Relaxed structures from a DFT study of B on C's site at the C core of the basal 90° Shockley partial in SiC (P63mc)

They can include metastable forms and reference structures, such as a clean host or a free molecule. Learned potentials proposed many of the starting structures, and made any amorphous part.

The defect in the dipole's cell (BC447Si448, charge -1), relaxed in r2SCAN:
896
Lattice="19.5527 -20.1928 -1.5565 17.7566 20.1928 1.5522 0 0 12.3107" pbc="T T T"
Si 8.975 -2.369 -0.173
C 8.891 -5.509 -0.062
C 17.577 -17.965 -0.014
Si 19.371 -17.343 -0.009
C 19.454 -15.449 -0.011
Si 15.939 -14.795 -0.011
Si 21.245 -14.825 -0.012
C 15.97 -12.905 -0.011
C 21.283 -12.92 -0.013
Si 14.205 -12.275 -0.012
Si 19.512 -12.288 -0.012
Si 24.854 -12.311 -0.02
C 14.204 -10.402 -0.012
C 19.52 -10.395 -0.012
C 24.865 -10.396 -0.014
Si 12.428 -9.79 -0.014
Si 17.742 -9.765 -0.011
Si 23.084 -9.755 -0.012
Si 28.432 -9.76 -0.016
C 12.412 -7.918 -0.019
C 17.72 -7.873 -0.01
C 23.075 -7.844 -0.01
C 28.441 -7.829 -0.009
Si 8.883 -7.352 -0.034
Si 14.169 -7.282 -0.012
Si 19.489 -7.24 -0.01
Si 24.857 -7.198 -0.008
Si 30.234 -7.205 -0.017
C 14.13 -5.407 -0.009
C 19.436 -5.351 -0.008
C 24.828 -5.285 -0.003
C 30.259 -5.287 -0.021
Si 10.642 -4.882 -0.017
Si 5.408 -4.81 -0.021
Si 15.873 -4.748 -0.007
Si 21.2 -4.706 -0.009
Si 32.081 -4.689 -0.011
Si 26.618 -4.617 0.031
C 10.655 -3.052 -0.009
C 5.481 -2.933 -0.023
C 15.776 -2.858 -0.001
C 21.086 -2.811 -0.011
C 32.161 -2.783 -0.016
Si 13.989 -2.253 0.002
Si 3.787 -2.236 0.006
Si 19.265 -2.198 -0.006
Si 24.641 -2.115 0.012
Si 30.374 -2.107 -0.029
C 13.8 -0.366 0.019
C 19.058 -0.313 -0.003
C 36.006 -0.303 -0.006
C 26.563 -2.683 0.092
C 4.023 -0.343 0.051
Si 5.893 0.238 0.117
Si 12.005 0.228 0.06
Si 27.169 0.537 0.371
Si 9.428 0.203 1.152
C 8.064 -3.038 1.358
Si 25.078 0.534 1.404
C 8.985 2.125 1.393
C 20.23 -17.98 1.533
C 22.119 -15.465 1.528
C 16.805 -15.432 1.527
Si 23.922 -14.853 1.521
Si 18.585 -14.808 1.526
C 13.325 -12.883 1.528
C 18.623 -12.912 1.526
C 23.953 -12.938 1.521
Si 16.856 -12.281 1.526
Si 22.179 -12.296 1.525
C 11.549 -10.412 1.526
C 16.859 -10.398 1.526
C 22.19 -10.393 1.527
C 27.539 -10.406 1.523
Si 9.772 -9.808 1.524
Si 15.083 -9.776 1.527
Si 20.408 -9.762 1.528
Si 25.76 -9.754 1.525
C 9.764 -7.946 1.512
C 15.062 -7.894 1.526
C 20.391 -7.861 1.529
C 25.761 -7.83 1.529
Si 11.528 -7.324 1.525
Si 16.823 -7.256 1.529
Si 22.166 -7.225 1.529
Si 27.548 -7.187 1.535
C 6.253 -5.461 1.516
C 11.509 -5.467 1.528
C 16.772 -5.371 1.531
C 22.118 -5.33 1.531
C 27.556 -5.267 1.547
Si 8.026 -4.873 1.457
Si 13.239 -4.785 1.529
Si 18.525 -4.725 1.531
Si 23.891 -4.675 1.533
Si 29.384 -4.655 1.533
C 2.887 -2.87 1.541
C 13.169 -2.897 1.539
C 18.413 -2.833 1.533
C 23.775 -2.781 1.536
C 29.453 -2.758 1.533
Si 6.371 -2.339 1.518
Si 11.393 -2.307 1.53
Si 16.608 -2.216 1.541
Si 21.937 -2.175 1.533
Si 33.116 -2.173 1.527
C 21.693 -0.293 1.53
C 33.358 -0.28 1.5
Si 19.893 0.328 1.54
Si 35.16 0.336 1.524
Si 29.925 0.395 1.524
C 3.352 2.194 1.55
C 14.382 2.178 1.549
C 19.725 2.22 1.541
Si 5.188 2.792 1.544
Si 10.751 2.762 1.508
Si 16.151 2.821 1.545
Si 21.468 2.865 1.539
Si 31.857 2.894 1.544
C 5.248 4.699 1.535
C 10.694 4.669 1.53
C 16.068 4.713 1.542
C 21.396 4.749 1.545
C 31.92 4.78 1.543
Si 7.058 5.305 1.511
Si 12.47 5.319 1.539
Si 17.837 5.355 1.542
Si 28.425 5.458 1.548
C 7.077 7.232 1.527
C 12.446 7.231 1.54
C 17.798 7.251 1.543
C 23.118 7.281 1.547
C 28.425 7.321 1.543
Si 10.654 7.854 1.538
Si 16.012 7.87 1.543
Si 21.341 7.887 1.544
Si 26.65 7.915 1.548
C 10.658 9.775 1.541
C 16.006 9.765 1.544
C 21.328 9.764 1.542
C 26.643 9.774 1.539
Si 14.229 10.403 1.544
Si 19.557 10.396 1.543
Si 24.867 10.384 1.54
C 24.866 12.249 1.536
C 14.251 12.31 1.547
C 19.57 12.286 1.544
Si 16.04 12.93 1.546
Si 21.347 12.9 1.542
C 16.095 14.824 1.549
C 21.387 14.778 1.542
Si 17.892 15.451 1.549
Si 27.66 -2.092 1.608
C 11.186 -0.418 1.573
C 1.337 -0.317 1.55
C 16.394 -0.331 1.557
Si 3.15 0.299 1.567
Si 14.569 0.284 1.581
C 30.082 2.288 1.558
C 24.91 2.386 1.551
Si 26.661 2.991 1.602
C 26.664 4.846 1.574
Si 23.146 5.403 1.551
C 18.002 17.346 1.555
Si 16.256 17.995 1.552
C 6.639 -0.51 1.689
C 28.154 -0.239 1.738
B 8.193 -0.496 2.426
Si 8.803 -2.352 2.927
Si 8.882 -7.339 3.046
C 8.877 -5.486 3.022
Si 10.616 -4.832 3.05
Si 24.682 -2.119 3.044
C 24.41 -0.237 3.001
C 30.818 -0.248 3.015
Si 22.553 0.36 3.049
Si 7.956 2.696 2.972
C 7.956 4.64 3.026
C 17.573 -17.964 3.065
Si 19.367 -17.342 3.068
C 19.451 -15.447 3.066
Si 15.949 -14.782 3.066
Si 21.242 -14.823 3.065
C 15.976 -12.897 3.067
C 21.281 -12.919 3.064
Si 14.208 -12.277 3.068
Si 19.511 -12.288 3.066
Si 24.856 -12.312 3.058
C 14.206 -10.405 3.067
C 19.519 -10.395 3.067
C 24.866 -10.397 3.063
Si 12.431 -9.794 3.065
Si 17.741 -9.766 3.067
Si 23.084 -9.756 3.065
Si 28.432 -9.759 3.064
C 12.417 -7.928 3.06
C 17.719 -7.874 3.068
C 23.076 -7.844 3.068
C 28.441 -7.828 3.074
Si 14.171 -7.282 3.063
Si 19.488 -7.241 3.068
Si 24.858 -7.199 3.068
Si 30.234 -7.205 3.076
C 14.132 -5.407 3.064
C 19.434 -5.352 3.07
C 24.831 -5.288 3.069
C 30.261 -5.287 3.084
Si 5.413 -4.813 3.065
Si 15.871 -4.745 3.07
Si 21.198 -4.708 3.07
Si 32.087 -4.696 3.074
Si 26.621 -4.62 3.076
C 10.58 -2.95 3.058
C 5.5 -2.938 3.073
C 15.77 -2.853 3.077
C 21.08 -2.816 3.07
C 32.181 -2.801 3.079
C 26.571 -2.687 3.079
Si 3.79 -2.242 3.081
Si 13.975 -2.247 3.084
Si 19.262 -2.199 3.073
Si 30.412 -2.111 3.07
C 13.7 -0.365 3.138
C 3.96 -0.346 3.116
C 19.047 -0.315 3.072
C 35.996 -0.302 3.075
Si 5.777 0.23 3.132
Si 0.502 0.32 3.093
Si 17.246 0.311 3.084
Si 32.562 0.361 3.052
C 6.071 2.13 3.067
C 11.657 2.124 3.086
C 17.07 2.205 3.081
C 22.354 2.246 3.081
C 32.709 2.255 3.076
C 27.526 2.377 3.148
Si 2.49 2.828 3.092
Si 13.446 2.781 3.088
Si 18.823 2.843 3.078
Si 24.07 2.929 3.101
Si 34.485 2.871 3.076
Si 29.276 2.999 3.093
C 13.378 4.683 3.08
C 18.741 4.73 3.08
C 24.03 4.8 3.101
C 29.299 4.85 3.083
Si 9.758 5.279 3.064
Si 15.155 5.335 3.082
Si 20.499 5.374 3.082
Si 25.782 5.444 3.107
Si 31.07 5.436 3.082
C 9.758 7.212 3.075
C 15.122 7.24 3.082
C 20.462 7.262 3.082
C 25.769 7.309 3.091
Si 7.978 7.863 3.069
Si 13.333 7.862 3.081
Si 18.682 7.878 3.082
Si 23.993 7.904 3.086
Si 29.31 7.919 3.082
C 13.332 9.77 3.083
C 18.671 9.765 3.082
C 23.982 9.768 3.08
Si 11.553 10.42 3.081
Si 16.898 10.4 3.082
Si 22.21 10.391 3.081
C 11.568 12.345 3.085
C 16.918 12.298 3.084
C 22.215 12.268 3.08
Si 18.7 12.919 3.084
Si 23.989 12.869 3.075
Si 13.366 12.952 3.084
C 18.753 14.808 3.087
C 13.411 14.852 3.085
Si 20.541 15.43 3.085
Si 15.222 15.468 3.087
C 15.326 17.366 3.088
Si 18.912 17.98 3.095
Si 11.809 0.221 3.179
Si 27.875 0.565 3.444
Si 8.349 0.23 4.293
C 8.057 -3.035 4.517
Si 29.968 0.54 4.472
C 8.804 2.114 4.532
C 20.228 -17.977 4.607
Si 22.038 -17.36 4.609
C 22.118 -15.462 4.603
C 16.803 -15.434 4.605
Si 23.921 -14.85 4.595
Si 18.584 -14.809 4.606
C 13.322 -12.89 4.607
C 18.622 -12.912 4.605
C 23.953 -12.936 4.596
Si 16.856 -12.281 4.606
Si 22.179 -12.295 4.602
C 11.549 -10.412 4.604
C 16.859 -10.397 4.606
C 22.19 -10.393 4.604
C 27.538 -10.407 4.6
Si 9.772 -9.809 4.599
Si 15.083 -9.774 4.605
Si 20.409 -9.761 4.605
Si 25.76 -9.753 4.603
C 9.765 -7.949 4.585
C 15.061 -7.891 4.604
C 20.392 -7.859 4.607
C 25.76 -7.828 4.608
Si 11.526 -7.323 4.591
Si 16.822 -7.255 4.606
Si 22.169 -7.222 4.607
Si 27.543 -7.178 4.613
C 6.254 -5.469 4.598
C 11.507 -5.463 4.585
C 16.771 -5.371 4.609
C 22.125 -5.324 4.608
C 27.533 -5.242 4.626
Si 8.021 -4.876 4.564
Si 13.244 -4.797 4.604
Si 18.524 -4.726 4.609
Si 23.902 -4.668 4.606
Si 29.338 -4.604 4.609
C 2.889 -2.866 4.621
C 13.181 -2.918 4.614
C 18.411 -2.833 4.612
C 23.809 -2.766 4.599
C 29.336 -2.629 4.605
Si 11.408 -2.365 4.623
Si 6.388 -2.296 4.609
Si 16.609 -2.216 4.616
Si 21.949 -2.172 4.602
Si 33.127 -2.174 4.609
C 1.351 -0.316 4.643
C 16.407 -0.331 4.622
C 21.694 -0.293 4.579
C 33.358 -0.282 4.607
Si 14.592 0.286 4.638
Si 19.891 0.328 4.601
Si 35.158 0.337 4.617
Si 25.118 0.387 4.6
C 3.366 2.19 4.635
C 14.397 2.181 4.622
C 19.72 2.22 4.616
C 24.957 2.284 4.632
C 30.14 2.391 4.621
Si 10.675 2.69 4.602
Si 5.208 2.777 4.624
Si 16.159 2.824 4.619
Si 21.461 2.865 4.617
Si 31.891 2.937 4.617
C 10.658 4.628 4.611
C 5.256 4.688 4.615
C 16.072 4.715 4.619
C 21.393 4.75 4.621
C 26.662 4.833 4.649
C 31.94 4.809 4.619
Si 7.067 5.292 4.586
Si 12.451 5.298 4.615
Si 17.839 5.356 4.62
Si 23.14 5.416 4.627
Si 28.425 5.447 4.631
C 7.08 7.225 4.604
C 12.437 7.22 4.618
C 17.799 7.252 4.621
C 23.114 7.289 4.624
C 28.425 7.314 4.623
Si 10.652 7.856 4.614
Si 16.013 7.871 4.62
Si 21.339 7.89 4.622
Si 26.651 7.914 4.627
C 10.657 9.776 4.619
C 16.007 9.766 4.621
C 21.326 9.765 4.62
C 26.643 9.772 4.617
Si 14.229 10.406 4.621
Si 19.557 10.397 4.621
Si 24.868 10.384 4.617
C 14.251 12.313 4.623
C 19.57 12.286 4.622
C 24.866 12.251 4.612
Si 16.04 12.931 4.623
Si 21.347 12.9 4.62
C 16.094 14.825 4.625
C 21.389 14.779 4.622
Si 17.892 15.452 4.626
C 18.001 17.349 4.632
Si 16.253 17.995 4.63
Si 27.379 -2.064 4.674
C 6.581 -0.407 4.697
Si 3.176 0.297 4.666
Si 26.668 2.973 4.676
C 11.021 -0.535 4.836
C 26.893 -0.232 4.799
C 9.478 -0.548 5.533
Si 8.969 -2.385 5.973
C 17.576 -17.964 6.141
Si 19.369 -17.342 6.145
C 19.453 -15.448 6.144
Si 15.939 -14.795 6.144
Si 21.244 -14.823 6.143
C 15.97 -12.905 6.144
C 21.282 -12.919 6.142
Si 14.205 -12.275 6.144
Si 19.512 -12.288 6.143
Si 24.852 -12.308 6.135
C 14.204 -10.402 6.143
C 19.52 -10.395 6.144
C 24.864 -10.395 6.141
Si 12.428 -9.79 6.142
Si 17.742 -9.765 6.144
Si 23.083 -9.755 6.143
Si 28.432 -9.759 6.14
C 12.411 -7.919 6.138
C 17.72 -7.872 6.145
C 23.075 -7.843 6.146
C 28.441 -7.829 6.147
Si 8.883 -7.356 6.124
Si 14.169 -7.282 6.143
Si 19.489 -7.24 6.146
Si 24.857 -7.197 6.147
Si 30.234 -7.205 6.139
C 8.891 -5.514 6.099
C 14.129 -5.406 6.147
C 19.436 -5.35 6.147
C 30.259 -5.287 6.135
Si 10.642 -4.887 6.137
Si 5.409 -4.811 6.134
Si 15.872 -4.747 6.148
Si 21.2 -4.706 6.146
Si 32.081 -4.689 6.144
C 10.652 -3.057 6.149
C 5.488 -2.929 6.137
C 21.086 -2.811 6.144
C 32.161 -2.783 6.139
Si 19.265 -2.197 6.149
Si 30.374 -2.107 6.127
C 24.233 -0.261 6.103
C 36.006 -0.303 6.15
C 30.639 -0.216 6.079
Si 22.489 0.35 6.129
Si 32.495 0.371 6.124
C 11.69 2.124 6.142
Si 7.957 2.733 6.096
C 7.955 4.657 6.132
Si 9.758 5.285 6.145
Si 7.977 7.864 6.146
C 24.828 -5.285 6.152
Si 26.618 -4.618 6.186
C 15.774 -2.857 6.155
C 26.563 -2.683 6.247
Si 13.986 -2.253 6.157
Si 3.791 -2.237 6.165
Si 24.641 -2.116 6.167
C 13.786 -0.365 6.181
C 4.044 -0.344 6.228
C 19.057 -0.312 6.151
Si 11.987 0.228 6.222
Si 0.496 0.322 6.167
Si 17.241 0.311 6.163
C 6.099 2.144 6.184
C 17.068 2.204 6.161
C 22.345 2.246 6.151
C 32.697 2.257 6.155
C 27.514 2.353 6.227
Si 13.462 2.794 6.152
Si 18.824 2.841 6.158
Si 24.064 2.934 6.154
Si 29.267 2.947 6.176
Si 34.48 2.868 6.157
C 13.382 4.69 6.155
C 18.741 4.729 6.159
C 24.027 4.802 6.159
C 29.293 4.819 6.169
Si 15.158 5.338 6.156
Si 20.5 5.372 6.16
Si 25.782 5.442 6.181
Si 31.063 5.425 6.16
C 9.759 7.216 6.152
C 15.124 7.241 6.158
C 20.463 7.261 6.161
C 25.769 7.308 6.168
Si 13.333 7.86 6.156
Si 18.682 7.878 6.16
Si 23.993 7.903 6.163
Si 29.31 7.92 6.16
C 13.334 9.767 6.158
C 18.671 9.765 6.16
C 23.983 9.767 6.158
Si 11.555 10.415 6.159
Si 16.898 10.4 6.16
Si 22.21 10.39 6.159
C 11.574 12.334 6.163
C 16.918 12.298 6.162
C 22.215 12.267 6.158
Si 13.369 12.949 6.164
Si 18.7 12.92 6.161
Si 23.99 12.865 6.153
C 13.416 14.849 6.167
C 18.752 14.809 6.164
Si 20.541 15.432 6.163
Si 15.225 15.467 6.166
C 15.332 17.364 6.169
Si 18.914 17.981 6.174
Si 5.928 0.242 6.274
Si 27.169 0.537 6.527
Si 9.408 0.203 7.357
C 8.071 -3.03 7.525
Si 8.03 -4.877 7.615
Si 25.078 0.534 7.559
C 8.968 2.1 7.575
C 20.227 -17.979 7.687
C 22.117 -15.463 7.683
C 16.805 -15.432 7.682
Si 18.585 -14.808 7.682
Si 23.919 -14.85 7.676
C 13.325 -12.883 7.683
C 18.622 -12.911 7.682
C 23.952 -12.936 7.676
Si 16.856 -12.281 7.682
Si 22.178 -12.295 7.68
C 11.549 -10.413 7.682
C 16.859 -10.398 7.682
C 22.19 -10.393 7.682
C 27.539 -10.405 7.678
Si 9.772 -9.809 7.681
Si 15.083 -9.776 7.682
Si 20.408 -9.761 7.683
Si 25.76 -9.753 7.68
C 9.765 -7.947 7.67
C 15.063 -7.894 7.681
C 20.391 -7.861 7.684
C 25.761 -7.83 7.685
Si 11.528 -7.324 7.682
Si 16.823 -7.256 7.684
Si 22.166 -7.225 7.685
Si 27.548 -7.187 7.69
C 6.256 -5.458 7.672
C 11.509 -5.465 7.686
C 16.773 -5.371 7.686
C 22.118 -5.33 7.686
C 27.556 -5.266 7.702
Si 13.24 -4.786 7.685
Si 18.526 -4.726 7.686
Si 23.891 -4.675 7.689
Si 29.384 -4.655 7.688
C 2.885 -2.871 7.696
C 13.169 -2.896 7.697
C 18.414 -2.833 7.688
C 23.775 -2.781 7.691
C 29.453 -2.758 7.689
Si 6.372 -2.359 7.68
Si 11.394 -2.309 7.681
Si 16.61 -2.216 7.695
Si 21.938 -2.175 7.688
Si 33.116 -2.173 7.682
C 11.162 -0.42 7.749
C 1.337 -0.316 7.707
C 16.396 -0.331 7.71
C 21.693 -0.293 7.685
C 33.356 -0.28 7.655
Si 3.148 0.302 7.722
Si 14.573 0.285 7.734
Si 19.894 0.328 7.694
Si 35.158 0.337 7.678
Si 29.925 0.395 7.68
C 3.35 2.196 7.706
C 14.384 2.179 7.703
C 19.725 2.221 7.696
C 30.082 2.288 7.714
C 24.91 2.386 7.707
Si 5.183 2.796 7.697
Si 10.752 2.757 7.671
Si 16.153 2.822 7.699
Si 21.468 2.865 7.694
Si 31.857 2.894 7.699
C 5.247 4.701 7.691
C 10.688 4.663 7.686
C 16.068 4.713 7.697
C 21.396 4.749 7.7
C 26.664 4.846 7.729
C 31.92 4.78 7.698
Si 7.055 5.313 7.665
Si 12.468 5.316 7.694
Si 17.837 5.355 7.697
Si 23.146 5.403 7.706
Si 28.425 5.458 7.703
C 7.075 7.237 7.683
C 12.444 7.229 7.696
C 17.798 7.251 7.698
C 23.118 7.281 7.703
C 28.425 7.321 7.698
Si 10.654 7.855 7.693
Si 16.012 7.87 7.698
Si 21.341 7.887 7.7
Si 26.65 7.915 7.704
C 10.658 9.775 7.697
C 16.006 9.765 7.699
C 21.328 9.764 7.698
C 26.643 9.774 7.695
Si 14.229 10.403 7.699
Si 19.558 10.397 7.699
Si 24.866 10.382 7.696
C 24.865 12.247 7.691
C 14.251 12.31 7.702
C 19.571 12.286 7.7
Si 16.04 12.93 7.702
Si 21.347 12.9 7.697
C 16.095 14.824 7.704
C 21.388 14.779 7.699
Si 17.892 15.45 7.704
C 18.002 17.346 7.71
Si 16.255 17.995 7.707
Si 27.66 -2.092 7.763
Si 26.662 2.991 7.757
C 6.741 -0.523 7.91
C 28.154 -0.239 7.893
C 8.272 -0.524 8.623
Si 8.805 -2.354 9.067
Si 7.941 2.72 9.127
C 17.572 -17.964 9.221
Si 19.366 -17.341 9.224
C 19.451 -15.447 9.222
Si 15.949 -14.782 9.222
Si 21.242 -14.823 9.221
C 15.976 -12.897 9.222
C 21.281 -12.919 9.219
Si 14.208 -12.277 9.223
Si 19.511 -12.288 9.221
Si 24.854 -12.311 9.213
C 14.206 -10.405 9.222
C 19.519 -10.395 9.222
C 24.866 -10.396 9.219
Si 12.431 -9.794 9.22
Si 17.741 -9.766 9.222
Si 23.084 -9.756 9.221
Si 28.432 -9.759 9.22
C 12.418 -7.927 9.216
C 17.719 -7.874 9.223
C 23.076 -7.844 9.223
C 28.441 -7.828 9.229
Si 8.882 -7.339 9.203
Si 14.172 -7.283 9.218
Si 19.488 -7.241 9.223
Si 24.858 -7.199 9.224
Si 30.234 -7.205 9.231
C 8.878 -5.481 9.179
C 14.134 -5.407 9.219
C 19.434 -5.352 9.225
C 24.831 -5.288 9.224
C 30.261 -5.288 9.24
Si 5.41 -4.816 9.221
Si 10.616 -4.829 9.206
Si 15.873 -4.746 9.225
Si 21.198 -4.708 9.225
Si 32.087 -4.696 9.23
Si 26.621 -4.62 9.231
C 5.494 -2.941 9.228
C 10.575 -2.937 9.212
C 15.773 -2.853 9.231
C 21.08 -2.816 9.225
C 32.181 -2.801 9.234
C 26.571 -2.687 9.234
Si 3.784 -2.248 9.235
Si 13.981 -2.247 9.239
Si 19.263 -2.199 9.228
Si 24.682 -2.119 9.2
Si 30.412 -2.111 9.225
C 19.049 -0.315 9.226
C 35.993 -0.301 9.229
C 24.41 -0.237 9.156
C 30.817 -0.248 9.17
Si 0.497 0.322 9.246
Si 17.249 0.311 9.238
Si 22.553 0.36 9.204
Si 32.562 0.361 9.207
C 6.066 2.133 9.221
C 11.666 2.122 9.24
C 17.072 2.205 9.235
C 22.354 2.246 9.236
C 32.709 2.255 9.232
Si 2.486 2.831 9.246
Si 13.453 2.782 9.243
Si 18.824 2.844 9.233
Si 34.485 2.871 9.231
Si 29.276 2.999 9.248
C 7.952 4.647 9.182
C 13.378 4.683 9.235
C 18.741 4.731 9.235
C 29.299 4.85 9.238
Si 9.757 5.279 9.22
Si 15.156 5.335 9.237
Si 20.5 5.374 9.237
Si 31.07 5.436 9.237
C 9.757 7.212 9.23
C 15.122 7.24 9.237
C 20.463 7.262 9.238
C 25.769 7.309 9.247
Si 7.977 7.866 9.225
Si 13.332 7.861 9.237
Si 18.683 7.879 9.237
Si 23.993 7.903 9.241
Si 29.31 7.918 9.238
C 13.332 9.769 9.238
C 18.672 9.765 9.237
C 23.982 9.768 9.236
Si 11.553 10.42 9.237
Si 16.898 10.4 9.238
Si 22.211 10.391 9.236
C 11.568 12.345 9.24
C 16.918 12.298 9.24
C 22.216 12.269 9.236
Si 18.7 12.919 9.239
Si 23.991 12.869 9.229
Si 13.366 12.952 9.239
C 18.752 14.807 9.242
C 13.41 14.852 9.241
Si 20.54 15.428 9.24
Si 15.221 15.468 9.242
C 15.325 17.366 9.243
Si 18.91 17.98 9.249
C 13.712 -0.365 9.29
C 3.967 -0.349 9.263
Si 5.766 0.238 9.3
Si 11.833 0.218 9.338
C 27.526 2.377 9.304
Si 24.07 2.929 9.256
C 24.03 4.8 9.256
Si 25.782 5.444 9.263
Si 27.874 0.564 9.599
Si 8.339 0.214 10.443
Si 29.968 0.54 10.628
C 9.766 -7.948 10.74
Si 11.527 -7.321 10.746
C 11.507 -5.458 10.738
Si 8.022 -4.862 10.717
C 8.059 -3.003 10.658
C 21.694 -0.293 10.735
C 8.794 2.087 10.656
Si 7.062 5.297 10.743
C 20.228 -17.978 10.761
Si 22.039 -17.361 10.765
C 22.118 -15.463 10.758
C 16.803 -15.434 10.761
Si 23.921 -14.85 10.752
Si 18.584 -14.81 10.762
C 13.322 -12.89 10.762
C 18.622 -12.913 10.761
C 23.953 -12.936 10.752
Si 16.857 -12.281 10.762
Si 22.179 -12.295 10.757
C 11.549 -10.412 10.759
C 16.859 -10.397 10.762
C 22.19 -10.393 10.76
C 27.538 -10.407 10.755
Si 9.772 -9.809 10.754
Si 15.083 -9.774 10.76
Si 20.409 -9.761 10.761
Si 25.76 -9.753 10.758
C 15.062 -7.891 10.76
C 20.392 -7.859 10.762
C 25.76 -7.828 10.763
Si 16.823 -7.255 10.761
Si 22.169 -7.222 10.762
Si 27.543 -7.178 10.769
C 6.258 -5.464 10.753
C 16.772 -5.371 10.764
C 22.125 -5.325 10.763
C 27.533 -5.242 10.781
Si 13.247 -4.797 10.758
Si 18.525 -4.726 10.765
Si 23.902 -4.668 10.762
Si 29.338 -4.604 10.765
C 2.884 -2.867 10.773
C 13.186 -2.92 10.766
C 18.413 -2.834 10.767
C 23.809 -2.766 10.754
C 29.336 -2.629 10.761
Si 11.418 -2.363 10.78
Si 6.375 -2.298 10.768
Si 16.612 -2.217 10.771
Si 21.949 -2.173 10.758
Si 33.127 -2.174 10.764
Si 27.379 -2.064 10.829
C 6.589 -0.401 10.842
C 1.346 -0.316 10.79
C 16.413 -0.331 10.776
C 33.357 -0.282 10.762
Si 3.165 0.298 10.815
Si 14.603 0.287 10.791
Si 19.891 0.328 10.756
Si 35.157 0.337 10.772
Si 25.118 0.387 10.755
C 3.362 2.191 10.786
C 14.402 2.181 10.775
C 19.72 2.22 10.771
C 24.957 2.284 10.788
C 30.14 2.39 10.777
Si 10.682 2.682 10.754
Si 5.201 2.783 10.782
Si 16.162 2.825 10.774
Si 21.461 2.865 10.772
Si 31.891 2.937 10.773
Si 26.668 2.972 10.831
C 10.655 4.622 10.765
C 5.253 4.692 10.768
C 16.073 4.715 10.774
C 21.393 4.75 10.776
C 26.662 4.832 10.805
C 31.94 4.808 10.774
Si 12.451 5.295 10.771
Si 17.84 5.357 10.775
Si 23.14 5.416 10.783
Si 28.425 5.447 10.787
C 7.079 7.227 10.759
C 12.435 7.218 10.773
C 17.799 7.252 10.776
C 23.114 7.289 10.78
C 28.425 7.314 10.779
Si 10.651 7.855 10.77
Si 16.013 7.871 10.775
Si 21.339 7.891 10.777
Si 26.65 7.914 10.782
C 10.657 9.775 10.774
C 16.007 9.766 10.776
C 21.327 9.766 10.776
C 26.643 9.772 10.772
Si 14.229 10.406 10.776
Si 19.557 10.397 10.776
Si 24.868 10.385 10.773
C 14.25 12.313 10.778
C 19.57 12.286 10.778
C 24.867 12.253 10.768
Si 16.04 12.931 10.778
Si 21.347 12.899 10.776
C 16.094 14.825 10.78
C 21.388 14.778 10.777
Si 17.891 15.452 10.781
C 17.999 17.349 10.786
Si 16.251 17.995 10.784
C 11.051 -0.532 10.968
C 26.893 -0.232 10.954
C 9.521 -0.548 11.623
C 30.64 -0.216 12.235
Si 7.953 2.725 12.245
C 24.233 -0.261 12.259
Si 0.497 0.322 12.322
Si 17.242 0.311 12.32
Si 22.489 0.35 12.284
Si 32.495 0.371 12.28
C 6.092 2.144 12.332
C 11.696 2.124 12.291
C 17.068 2.204 12.317
C 22.345 2.246 12.307
C 32.697 2.257 12.311
Si 13.465 2.795 12.305
Si 18.824 2.841 12.314
Si 24.064 2.933 12.31
Si 29.267 2.947 12.331
Si 34.481 2.868 12.313
C 7.954 4.653 12.278
C 13.384 4.691 12.31
C 18.741 4.729 12.314
C 24.027 4.802 12.314
C 29.293 4.819 12.324
Si 9.758 5.282 12.301
Si 15.159 5.339 12.311
Si 20.5 5.372 12.316
Si 25.781 5.442 12.336
Si 31.063 5.425 12.315
C 9.758 7.214 12.307
C 15.124 7.242 12.313
C 20.463 7.261 12.316
C 25.768 7.308 12.323
Si 7.977 7.863 12.302
Si 13.334 7.861 12.311
Si 18.682 7.878 12.315
Si 23.993 7.903 12.319
Si 29.31 7.92 12.315
C 13.334 9.767 12.313
C 18.671 9.765 12.315
C 23.983 9.768 12.313
Si 11.555 10.415 12.314
Si 16.898 10.4 12.316
Si 22.211 10.391 12.314
C 11.574 12.334 12.318
C 16.917 12.298 12.317
C 22.217 12.269 12.313
Si 13.369 12.949 12.319
Si 18.699 12.919 12.317
Si 23.992 12.867 12.309
C 13.416 14.849 12.323
C 18.751 14.808 12.319
Si 20.539 15.431 12.318
Si 15.225 15.467 12.321
C 15.332 17.364 12.324
Si 18.91 17.98 12.327
C 27.514 2.353 12.383
